Relaxed structures from a DFT study of interstitial C next to interstitial O in SiC (P63mc)

They can include metastable forms and reference structures, such as a clean host or a free molecule. Learned potentials proposed many of the starting structures, and made any amorphous part.

A periodic cell (C201OSi200, charge +2), relaxed in r2SCAN:
402
Lattice="15.3894 0 0 -7.6947 13.3276 0 0 0 20.1543" pbc="T T T"
C 4.617 2.652 1.842
C 7.694 2.652 1.842
C -3.087 10.593 1.823
C 0.008 10.593 1.823
C -1.539 13.218 1.752
C -4.637 13.324 1.848
C 1.558 13.324 1.848
C 1.549 2.65 1.892
C 10.762 2.65 1.892
C 13.85 2.652 1.891
C 0.003 5.311 1.887
C 3.086 5.307 1.892
C 6.155 5.317 1.898
C 9.225 5.307 1.892
C 12.308 5.311 1.887
C -1.539 7.964 1.872
C 1.545 7.966 1.879
C 4.618 7.985 1.891
C 7.693 7.985 1.891
C 10.766 7.966 1.879
C 3.078 10.65 1.883
C 6.155 10.654 1.888
C 9.233 10.65 1.883
C 4.618 13.319 1.887
C 7.693 13.319 1.887
Si 6.155 1.712 2.157
Si -3.15 12.354 2.364
Si 0.071 12.354 2.364
Si 0.002 1.767 2.518
Si 3.09 1.766 2.507
Si 9.22 1.766 2.507
Si 12.309 1.767 2.518
Si -1.539 4.429 2.518
Si 1.541 4.429 2.519
Si 4.624 4.426 2.518
Si 7.687 4.426 2.518
Si 10.77 4.429 2.519
Si -3.081 7.085 2.511
Si 0.003 7.085 2.511
Si 3.084 7.089 2.516
Si 6.155 7.102 2.522
Si 9.227 7.089 2.516
Si -4.631 9.735 2.498
Si -1.539 9.734 2.478
Si 1.552 9.735 2.498
Si 4.619 9.765 2.517
Si 7.692 9.765 2.517
Si -6.165 12.427 2.51
Si 3.087 12.427 2.51
Si 6.155 12.431 2.517
O 6.155 1.236 3.762
C -3.184 12.301 4.257
C 0.106 12.301 4.257
C 0.007 1.774 4.418
C 3.123 1.781 4.426
C 9.188 1.781 4.426
C 12.304 1.774 4.418
C -1.539 4.435 4.416
C 1.544 4.437 4.419
C 4.62 4.447 4.432
C 7.691 4.447 4.432
C 10.767 4.437 4.419
C -3.082 7.094 4.409
C 0.003 7.094 4.409
C 3.085 7.1 4.415
C 6.155 7.112 4.421
C 9.226 7.1 4.415
C -4.636 9.735 4.399
C -1.539 9.746 4.386
C 1.558 9.735 4.399
C 4.617 9.777 4.414
C 7.694 9.777 4.414
C -6.147 12.444 4.414
C 3.069 12.444 4.414
C 6.155 12.441 4.415
Si -1.539 12.952 4.396
Si 0 -0.001 5.041
Si 12.311 -0.001 5.041
Si -1.539 2.665 5.042
Si 1.536 2.668 5.05
Si 10.775 2.668 5.05
Si -0.003 5.324 5.041
Si 12.313 5.324 5.041
Si -1.539 7.973 5.029
Si 1.544 7.976 5.036
Si 4.616 8.002 5.043
Si 7.695 8.002 5.043
Si 10.767 7.976 5.036
Si -3.102 10.587 5.009
Si 0.023 10.587 5.009
Si 3.077 10.659 5.035
Si 6.155 10.665 5.039
Si 9.234 10.659 5.035
Si -4.607 13.325 5.031
Si 1.528 13.325 5.031
C 6.156 1.834 5.1
Si 3.064 5.345 5.051
Si 9.247 5.345 5.051
Si 6.155 5.351 5.061
Si 4.5 2.779 5.215
Si 7.811 2.779 5.214
C 6.155 0.613 5.847
C 0.003 0.008 6.928
C 3.109 0.024 6.934
C 9.202 0.024 6.934
C 12.308 0.008 6.928
C -1.539 2.671 6.929
C 1.539 2.681 6.941
C 10.772 2.681 6.941
C -3.076 5.341 6.93
C -0.002 5.341 6.93
C 3.065 5.362 6.942
C 6.155 5.356 6.949
C 9.246 5.362 6.942
C -4.61 8.017 6.925
C -1.539 8.01 6.919
C 1.531 8.017 6.925
C 4.614 8.014 6.931
C 7.697 8.014 6.931
C -6.149 10.679 6.924
C -3.072 10.698 6.9
C -0.006 10.698 6.9
C 3.07 10.679 6.924
C 6.155 10.673 6.927
C 4.568 2.747 7.061
C 7.743 2.747 7.061
C 6.156 0.166 7.158
Si 1.532 0.902 7.567
Si 10.779 0.902 7.567
Si 13.85 0.897 7.564
Si -0.009 3.565 7.567
Si 3.028 3.617 7.634
Si 6.155 3.616 7.644
Si 9.283 3.617 7.634
Si 12.32 3.565 7.567
Si -1.539 6.231 7.561
Si 1.525 6.246 7.568
Si 4.609 6.247 7.576
Si 7.702 6.247 7.576
Si 10.786 6.246 7.568
Si -3.072 8.904 7.554
Si -0.007 8.904 7.554
Si 3.073 8.901 7.561
Si 6.155 8.9 7.563
Si 9.238 8.901 7.561
Si -4.615 11.568 7.563
Si -1.539 11.578 7.567
Si 1.536 11.568 7.563
Si 4.616 11.56 7.561
Si 7.695 11.56 7.561
Si 4.527 0.996 7.706
Si 7.784 0.996 7.706
C -3.075 8.908 9.446
C -0.004 8.908 9.446
C 1.537 0.902 9.461
C 4.591 0.923 9.546
C 7.72 0.923 9.546
C 10.774 0.902 9.461
C 13.85 0.898 9.456
C -0.004 3.566 9.459
C 3.056 3.586 9.505
C 6.155 3.578 9.513
C 9.255 3.586 9.505
C 12.315 3.566 9.459
C -1.539 6.235 9.453
C 1.532 6.24 9.46
C 4.613 6.235 9.468
C 7.698 6.235 9.468
C 10.779 6.24 9.46
C 3.075 8.899 9.453
C 6.155 8.897 9.456
C 9.236 8.899 9.453
C -4.615 11.569 9.456
C -1.539 11.582 9.454
C 1.537 11.569 9.456
C 4.616 11.561 9.453
C 7.695 11.561 9.453
Si -0.004 0.008 10.083
Si 3.056 0.008 10.117
Si 6.155 0.023 10.117
Si 9.255 0.008 10.117
Si 12.315 0.008 10.083
Si -1.539 2.675 10.085
Si 1.525 2.679 10.102
Si 4.602 2.707 10.137
Si 7.709 2.708 10.137
Si 10.786 2.679 10.102
Si -3.075 5.345 10.083
Si -0.004 5.345 10.083
Si 3.067 5.362 10.105
Si 6.155 5.362 10.108
Si 9.244 5.362 10.105
Si -4.613 8.015 10.079
Si -1.539 8.012 10.075
Si 1.535 8.015 10.079
Si 4.615 8.014 10.085
Si 7.696 8.014 10.085
Si -6.157 10.673 10.08
Si -3.079 10.68 10.081
Si 0 10.68 10.081
Si 3.079 10.673 10.08
Si 6.155 10.673 10.08
C -0.002 0.006 11.969
C 3.069 0.005 11.989
C 6.155 0.011 11.988
C 9.242 0.005 11.989
C 12.313 0.006 11.969
C -1.539 2.671 11.97
C 1.533 2.672 11.981
C 4.613 2.684 12.003
C 7.698 2.684 12.003
C 10.778 2.672 11.981
C -3.077 5.338 11.968
C -0.002 5.338 11.968
C 3.075 5.348 11.983
C 6.155 5.349 11.987
C 9.236 5.348 11.983
C -4.615 8.008 11.964
C -1.539 8.005 11.961
C 1.537 8.008 11.964
C 4.616 8.008 11.97
C 7.695 8.008 11.97
C -6.157 10.671 11.966
C -3.078 10.673 11.964
C -0.001 10.673 11.964
C 3.078 10.671 11.966
C 6.155 10.67 11.966
Si -0.005 1.781 12.606
Si 3.07 1.785 12.614
Si 6.155 1.79 12.618
Si 9.241 1.785 12.614
Si 12.316 1.781 12.606
Si -1.539 4.448 12.6
Si 1.536 4.452 12.605
Si 4.615 4.463 12.618
Si 7.696 4.463 12.618
Si 10.775 4.452 12.605
Si -3.078 7.115 12.595
Si -0.001 7.115 12.595
Si 3.076 7.123 12.604
Si 6.155 7.125 12.607
Si 9.235 7.123 12.604
Si -4.619 9.781 12.595
Si -1.539 9.78 12.593
Si 1.54 9.781 12.595
Si 4.617 9.782 12.599
Si 7.694 9.782 12.599
Si -6.164 12.442 12.607
Si -3.082 12.444 12.606
Si 0.003 12.444 12.606
Si 3.085 12.442 12.607
Si 6.155 12.444 12.599
C -0.003 1.776 14.497
C 3.075 1.778 14.501
C 6.155 1.779 14.502
C 9.236 1.778 14.501
C 12.314 1.776 14.497
C -1.539 4.442 14.494
C 1.539 4.445 14.496
C 4.617 4.45 14.504
C 7.694 4.45 14.504
C 10.772 4.445 14.496
C -3.079 7.108 14.488
C 0.001 7.108 14.488
C 3.079 7.113 14.494
C 6.155 7.114 14.498
C 9.232 7.113 14.494
C -4.621 9.773 14.486
C -1.539 9.772 14.484
C 1.542 9.773 14.486
C 4.618 9.775 14.492
C 7.693 9.775 14.492
C -6.161 12.438 14.496
C -3.081 12.438 14.493
C 0.002 12.438 14.493
C 3.083 12.438 14.496
C 6.155 12.439 14.492
Si -1.539 2.665 15.118
Si 1.535 2.667 15.115
Si 4.614 2.669 15.114
Si 7.697 2.669 15.114
Si 10.776 2.667 15.115
Si -3.078 5.331 15.114
Si -0.001 5.331 15.114
Si 3.076 5.336 15.117
Si 6.155 5.339 15.12
Si 9.235 5.336 15.117
Si -1.539 7.993 15.105
Si 1.54 7.996 15.11
Si 4.617 8 15.118
Si 7.694 8 15.118
Si 10.771 7.996 15.11
Si -3.082 10.656 15.102
Si 0.004 10.656 15.102
Si 3.08 10.66 15.112
Si 6.155 10.662 15.115
Si 9.231 10.66 15.112
Si -4.622 13.325 15.111
Si -1.539 13.325 15.107
Si 1.543 13.325 15.111
Si 4.62 13.326 15.116
Si 7.691 13.326 15.116
C 1.536 2.661 17.001
C 4.615 2.662 16.999
C 7.696 2.662 16.999
C 10.775 2.661 17.001
C 13.85 2.66 17.007
C 0 5.324 17.004
C 3.078 5.328 17.004
C 6.155 5.331 17.006
C 9.233 5.328 17.004
C 12.311 5.324 17.004
C -1.539 7.983 16.991
C 1.543 7.986 16.997
C 4.617 7.992 17.007
C 7.694 7.992 17.007
C 10.768 7.986 16.997
C -3.085 10.646 16.985
C 0.006 10.646 16.985
C 3.081 10.654 17
C 6.155 10.656 17.004
C 9.23 10.654 17
C -4.622 13.32 16.996
C -1.539 13.315 16.991
C 1.544 13.32 16.996
C 4.619 13.321 17.003
C 7.692 13.321 17.003
Si 1.533 0.884 17.622
Si 4.612 0.88 17.605
Si 7.699 0.88 17.605
Si 10.778 0.884 17.622
Si 13.85 0.882 17.633
Si -0.002 3.547 17.633
Si 12.312 3.547 17.633
Si 3.072 3.551 17.62
Si 6.155 3.553 17.617
Si 9.239 3.551 17.62
Si -1.539 6.208 17.627
Si 1.539 6.21 17.63
Si 4.616 6.215 17.634
Si 7.695 6.215 17.634
Si 10.772 6.21 17.63
Si -3.08 8.865 17.613
Si 0.001 8.865 17.613
Si 3.078 8.877 17.63
Si 6.155 8.88 17.635
Si 9.233 8.877 17.63
Si -4.62 11.539 17.616
Si -1.539 11.522 17.588
Si 1.542 11.539 17.616
Si 4.618 11.544 17.631
Si 7.693 11.544 17.631
C 1.532 0.881 19.516
C 4.615 0.871 19.499
C 7.696 0.871 19.499
C 10.779 0.881 19.516
C 13.85 0.878 19.53
C 0 3.54 19.532
C 3.069 3.546 19.515
C 6.155 3.547 19.513
C 9.242 3.546 19.515
C 12.311 3.54 19.532
C -1.539 6.197 19.524
C 1.541 6.201 19.528
C 4.617 6.209 19.534
C 7.694 6.209 19.534
C 10.769 6.201 19.528
C -3.081 8.848 19.504
C 0.003 8.848 19.504
C 3.078 8.872 19.528
C 6.155 8.876 19.532
C 9.233 8.872 19.528
C -4.618 11.535 19.513
C -1.539 11.493 19.467
C 1.54 11.535 19.513
C 4.617 11.541 19.528
C 7.694 11.541 19.528
Si -1.539 13.259 20.035
Si 1.536 2.653 20.147
Si 4.603 2.662 20.092
Si 7.708 2.662 20.092
Si 10.775 2.653 20.147
Si 0.001 5.315 20.149
Si 3.079 5.319 20.149
Si 6.155 5.323 20.15
Si 9.232 5.319 20.149
Si 12.31 5.315 20.149
Si -1.539 7.969 20.133
Si 1.543 7.974 20.141
Si 10.768 7.974 20.141
Si -3.083 10.616 20.095
Si 0.004 10.616 20.095
Si 3.08 10.649 20.143
Si 9.231 10.649 20.143
Si -4.63 13.319 20.11
Si 1.552 13.319 20.11
Si 4.619 13.317 20.147
Si 7.692 13.317 20.147
Si 13.85 2.653 20.152
Si 4.618 7.988 20.152
Si 7.693 7.988 20.152
Si 6.155 10.653 20.15

A periodic cell (C201OSi200, charge +1, net moment 1 μB), relaxed in r2SCAN:
402
Lattice="15.3894 0 0 -7.6947 13.3276 0 0 0 20.1543" pbc="T T T"
Si 13.85 2.652 0
Si 6.155 5.322 -0.001
Si 4.617 7.987 0
Si 7.694 7.987 0
Si 6.155 10.652 -0.002
C -1.539 13.217 1.74
C 4.617 2.653 1.843
C 7.693 2.653 1.843
C -3.085 10.59 1.818
C 0.007 10.59 1.818
C -4.633 13.321 1.848
C 1.554 13.321 1.848
C 1.55 2.648 1.892
C 10.761 2.648 1.892
C 13.85 2.651 1.892
C 0.003 5.309 1.887
C 3.085 5.308 1.891
C 6.155 5.317 1.899
C 9.226 5.308 1.891
C 12.308 5.309 1.887
C -1.539 7.961 1.871
C 1.544 7.965 1.878
C 4.617 7.985 1.891
C 7.694 7.985 1.891
C 10.767 7.965 1.878
C 3.077 10.65 1.883
C 9.234 10.65 1.883
C 6.155 10.654 1.888
C 4.616 13.317 1.888
C 7.695 13.317 1.888
Si 6.155 1.704 2.163
Si -3.139 12.352 2.371
Si 0.06 12.352 2.371
Si 0.003 1.765 2.521
Si 3.094 1.763 2.514
Si 9.217 1.763 2.514
Si 12.307 1.765 2.521
Si -1.539 4.427 2.52
Si 1.542 4.427 2.521
Si 4.623 4.427 2.525
Si 7.688 4.427 2.525
Si 10.768 4.427 2.521
Si -3.081 7.084 2.512
Si 0.003 7.084 2.512
Si 3.083 7.089 2.518
Si 6.155 7.102 2.525
Si 9.228 7.089 2.518
Si -4.627 9.736 2.499
Si -1.539 9.732 2.478
Si 1.549 9.736 2.499
Si 4.618 9.765 2.518
Si 7.693 9.765 2.518
Si -6.16 12.427 2.514
Si 3.082 12.427 2.514
Si 6.155 12.431 2.519
O 6.155 1.236 3.757
C -3.174 12.289 4.249
C 0.095 12.289 4.249
C 0.007 1.774 4.418
C 3.122 1.779 4.426
C 9.189 1.779 4.426
C 12.304 1.774 4.418
C -1.539 4.433 4.416
C 1.544 4.435 4.42
C 10.767 4.435 4.42
C 4.61 4.464 4.433
C 7.701 4.464 4.433
C -3.082 7.091 4.409
C 0.003 7.091 4.409
C 3.081 7.105 4.415
C 6.155 7.115 4.422
C 9.23 7.105 4.415
C -4.635 9.734 4.399
C -1.539 9.738 4.384
C 1.556 9.734 4.399
C 4.616 9.778 4.414
C 7.695 9.778 4.414
C -6.141 12.444 4.415
C 3.063 12.444 4.415
C 6.155 12.441 4.416
Si -1.539 12.977 4.46
Si 1.542 2.663 5.05
Si 10.768 2.663 5.05
Si 13.85 2.661 5.042
Si -0.001 5.321 5.041
Si 12.312 5.321 5.041
Si -1.539 7.971 5.029
Si 1.543 7.978 5.037
Si 4.615 8.003 5.042
Si 7.696 8.003 5.042
Si 10.768 7.978 5.037
Si -3.098 10.589 5.006
Si 0.02 10.589 5.006
Si -6.152 10.66 5.034
Si 3.073 10.66 5.034
Si 6.155 10.665 5.039
Si -7.69 13.325 5.04
Si -4.584 13.322 5.032
Si 1.505 13.322 5.032
Si 4.611 13.325 5.04
C 6.155 1.903 5.071
Si 3.065 5.348 5.051
Si 6.155 5.35 5.059
Si 9.246 5.348 5.051
Si 4.517 2.777 5.206
Si 7.794 2.777 5.206
C 6.155 0.65 5.861
C 0.004 0.007 6.928
C 3.107 0.02 6.932
C 9.204 0.02 6.932
C 12.307 0.007 6.928
C -1.539 2.67 6.929
C 1.539 2.679 6.942
C 10.771 2.679 6.942
C -3.076 5.339 6.931
C -0.002 5.339 6.931
C 3.064 5.36 6.943
C 6.155 5.353 6.948
C 9.247 5.36 6.943
C -4.608 8.016 6.926
C -1.539 8.008 6.919
C 1.53 8.016 6.926
C 4.613 8.012 6.931
C 7.698 8.012 6.931
C -6.148 10.676 6.924
C -3.068 10.698 6.9
C -0.01 10.698 6.9
C 3.07 10.676 6.924
C 6.155 10.672 6.927
C 4.567 2.74 7.065
C 7.744 2.74 7.065
C 6.155 0.165 7.21
Si 1.54 0.898 7.563
Si 10.771 0.898 7.563
Si 13.85 0.895 7.561
Si -0.006 3.563 7.565
Si 3.037 3.608 7.631
Si 6.155 3.603 7.638
Si 9.274 3.608 7.631
Si 12.317 3.563 7.565
Si -1.539 6.231 7.559
Si 1.526 6.244 7.567
Si 4.61 6.242 7.574
Si 7.701 6.242 7.574
Si 10.784 6.244 7.567
Si -3.07 8.909 7.551
Si -0.008 8.909 7.551
Si 3.072 8.9 7.559
Si 6.155 8.898 7.561
Si 9.239 8.9 7.559
Si -4.611 11.57 7.56
Si -1.539 11.604 7.57
Si 1.532 11.57 7.56
Si 4.614 11.559 7.559
Si 7.697 11.559 7.559
Si 4.554 0.967 7.701
Si 7.757 0.967 7.701
C -3.074 8.91 9.446
C -0.004 8.91 9.446
C 1.536 0.902 9.461
C 10.775 0.902 9.461
C 13.85 0.898 9.455
C -0.005 3.566 9.459
C 3.053 3.588 9.507
C 6.155 3.576 9.514
C 9.258 3.588 9.507
C 12.316 3.566 9.459
C -1.539 6.235 9.453
C 1.531 6.241 9.46
C 4.613 6.234 9.468
C 7.698 6.234 9.468
C 10.78 6.241 9.46
C 3.075 8.899 9.453
C 6.155 8.896 9.456
C 9.236 8.899 9.453
C -4.615 11.571 9.457
C -1.539 11.585 9.461
C 1.536 11.571 9.457
C 4.616 11.561 9.453
C 7.695 11.561 9.453
C 4.582 0.929 9.556
C 7.729 0.929 9.556
Si -0.003 0.009 10.08
Si 3.059 0.013 10.117
Si 6.155 0.033 10.113
Si 9.252 0.013 10.117
Si 12.314 0.009 10.08
Si -1.539 2.674 10.083
Si 1.526 2.679 10.099
Si 4.599 2.705 10.135
Si 7.712 2.705 10.135
Si 10.785 2.679 10.099
Si -3.075 5.345 10.081
Si -0.004 5.345 10.081
Si 3.067 5.361 10.103
Si 6.155 5.357 10.105
Si 9.244 5.361 10.103
Si -4.612 8.017 10.077
Si -1.539 8.014 10.073
Si 1.533 8.017 10.077
Si 4.615 8.013 10.082
Si 7.696 8.013 10.082
Si -6.155 10.675 10.078
Si -3.077 10.684 10.08
Si -0.002 10.684 10.08
Si 3.077 10.675 10.078
Si 6.155 10.673 10.078
C -0.002 0.006 11.969
C 3.067 0.005 11.993
C 6.155 0.013 11.99
C 9.244 0.005 11.993
C 12.313 0.006 11.969
C -1.539 2.671 11.97
C 1.533 2.671 11.982
C 4.612 2.687 12.006
C 7.699 2.687 12.006
C 10.778 2.671 11.982
C -3.077 5.338 11.968
C -0.002 5.338 11.968
C 3.075 5.349 11.984
C 6.155 5.349 11.987
C 9.236 5.349 11.984
C -4.615 8.008 11.964
C -1.539 8.006 11.961
C 1.536 8.008 11.964
C 4.616 8.008 11.97
C 7.695 8.008 11.97
C -6.157 10.671 11.966
C -3.078 10.674 11.966
C -0.001 10.674 11.966
C 3.079 10.671 11.966
C 6.155 10.67 11.966
Si -0.004 1.781 12.604
Si 3.072 1.786 12.614
Si 6.155 1.792 12.617
Si 9.239 1.786 12.614
Si 12.315 1.781 12.604
Si -1.539 4.448 12.599
Si 1.536 4.452 12.604
Si 4.615 4.463 12.618
Si 7.696 4.463 12.618
Si 10.775 4.452 12.604
Si -3.078 7.116 12.593
Si -0.001 7.116 12.593
Si 3.076 7.123 12.602
Si 6.155 7.124 12.605
Si 9.235 7.123 12.602
Si -4.618 9.782 12.593
Si -1.539 9.781 12.592
Si 1.54 9.782 12.593
Si 4.617 9.782 12.597
Si 7.694 9.782 12.597
Si -6.164 12.442 12.607
Si -3.081 12.447 12.605
Si 0.003 12.447 12.605
Si 3.085 12.442 12.607
Si 6.155 12.444 12.598
C -0.003 1.776 14.497
C 3.075 1.779 14.502
C 6.155 1.78 14.503
C 9.236 1.779 14.502
C 12.314 1.776 14.497
C -1.539 4.442 14.494
C 1.539 4.444 14.496
C 10.772 4.444 14.496
C 4.617 4.451 14.505
C 7.694 4.451 14.505
C -3.08 7.108 14.487
C 0.001 7.108 14.487
C 3.079 7.113 14.494
C 6.155 7.115 14.498
C 9.232 7.113 14.494
C -4.621 9.773 14.486
C -1.539 9.772 14.484
C 1.543 9.773 14.486
C 4.618 9.775 14.492
C 7.693 9.775 14.492
C -6.162 12.437 14.497
C -3.081 12.438 14.494
C 0.002 12.438 14.494
C 3.083 12.437 14.497
C 6.155 12.438 14.492
Si -1.539 2.665 15.118
Si 1.535 2.666 15.115
Si 4.615 2.67 15.115
Si 7.696 2.67 15.115
Si 10.776 2.666 15.115
Si -3.078 5.331 15.114
Si -0.001 5.331 15.114
Si 3.076 5.336 15.117
Si 6.155 5.339 15.121
Si 9.234 5.336 15.117
Si -1.539 7.993 15.104
Si 1.54 7.996 15.109
Si 4.617 8 15.117
Si 7.694 8 15.117
Si 10.771 7.996 15.109
Si -3.082 10.657 15.101
Si 0.004 10.657 15.101
Si 3.081 10.66 15.113
Si 6.155 10.662 15.115
Si 9.23 10.66 15.113
Si -4.622 13.325 15.111
Si -1.539 13.326 15.107
Si 1.543 13.325 15.111
Si 4.62 13.326 15.116
Si 7.691 13.326 15.116
C 1.535 2.661 17.001
C 4.615 2.663 16.999
C 7.696 2.663 16.999
C 10.775 2.661 17.001
C 13.85 2.66 17.007
C 0 5.323 17.003
C 3.078 5.328 17.004
C 6.155 5.331 17.007
C 9.233 5.328 17.004
C 12.311 5.323 17.003
C -1.539 7.982 16.989
C 1.543 7.986 16.997
C 4.617 7.991 17.007
C 7.694 7.991 17.007
C 10.768 7.986 16.997
C -3.085 10.645 16.984
C 0.007 10.645 16.984
C 3.081 10.653 17
C 6.155 10.656 17.005
C 9.23 10.653 17
C -4.622 13.319 16.995
C -1.539 13.315 16.991
C 1.544 13.319 16.995
C 4.619 13.321 17.004
C 7.692 13.321 17.004
Si 1.534 0.883 17.624
Si 4.612 0.88 17.606
Si 7.699 0.88 17.606
Si 10.777 0.883 17.624
Si 13.85 0.882 17.635
Si -0.001 3.546 17.634
Si 12.312 3.546 17.634
Si 3.072 3.55 17.622
Si 6.155 3.553 17.62
Si 9.239 3.55 17.622
Si -1.539 6.207 17.628
Si 1.539 6.21 17.631
Si 4.616 6.215 17.636
Si 7.695 6.215 17.636
Si 10.772 6.21 17.631
Si -3.08 8.864 17.612
Si 0.001 8.864 17.612
Si 3.078 8.877 17.631
Si 6.155 8.88 17.636
Si 9.233 8.877 17.631
Si -4.62 11.539 17.617
Si -1.539 11.522 17.588
Si 1.541 11.539 17.617
Si 4.617 11.543 17.632
Si 7.693 11.543 17.632
C 1.532 0.88 19.517
C 4.615 0.872 19.496
C 7.696 0.872 19.496
C 10.779 0.88 19.517
C 13.85 0.877 19.531
C 0 3.539 19.532
C 3.069 3.546 19.515
C 6.155 3.547 19.514
C 9.242 3.546 19.515
C 12.311 3.539 19.532
C -1.539 6.195 19.524
C 1.541 6.2 19.527
C 4.617 6.209 19.534
C 7.694 6.209 19.534
C 10.77 6.2 19.527
C -3.081 8.846 19.501
C 0.002 8.846 19.501
C 3.078 8.872 19.528
C 6.155 8.875 19.532
C 9.233 8.872 19.528
C -4.618 11.534 19.512
C -1.539 11.492 19.463
C 1.539 11.534 19.512
C 4.616 11.54 19.529
C 7.694 11.54 19.529
Si -1.539 13.259 20.035
Si 1.537 2.652 20.15
Si 4.603 2.661 20.097
Si 7.708 2.661 20.097
Si 10.774 2.652 20.15
Si -1.539 7.967 20.133
Si 1.542 7.973 20.142
Si 10.769 7.973 20.142
Si -3.082 10.615 20.095
Si 0.003 10.615 20.095
Si 3.079 10.649 20.145
Si 9.232 10.649 20.145
Si -4.628 13.318 20.115
Si 1.549 13.318 20.115
Si 4.618 13.316 20.15
Si 7.693 13.316 20.15
Si 0.001 5.313 20.151
Si 3.079 5.318 20.152
Si 9.232 5.318 20.152
Si 12.31 5.313 20.151
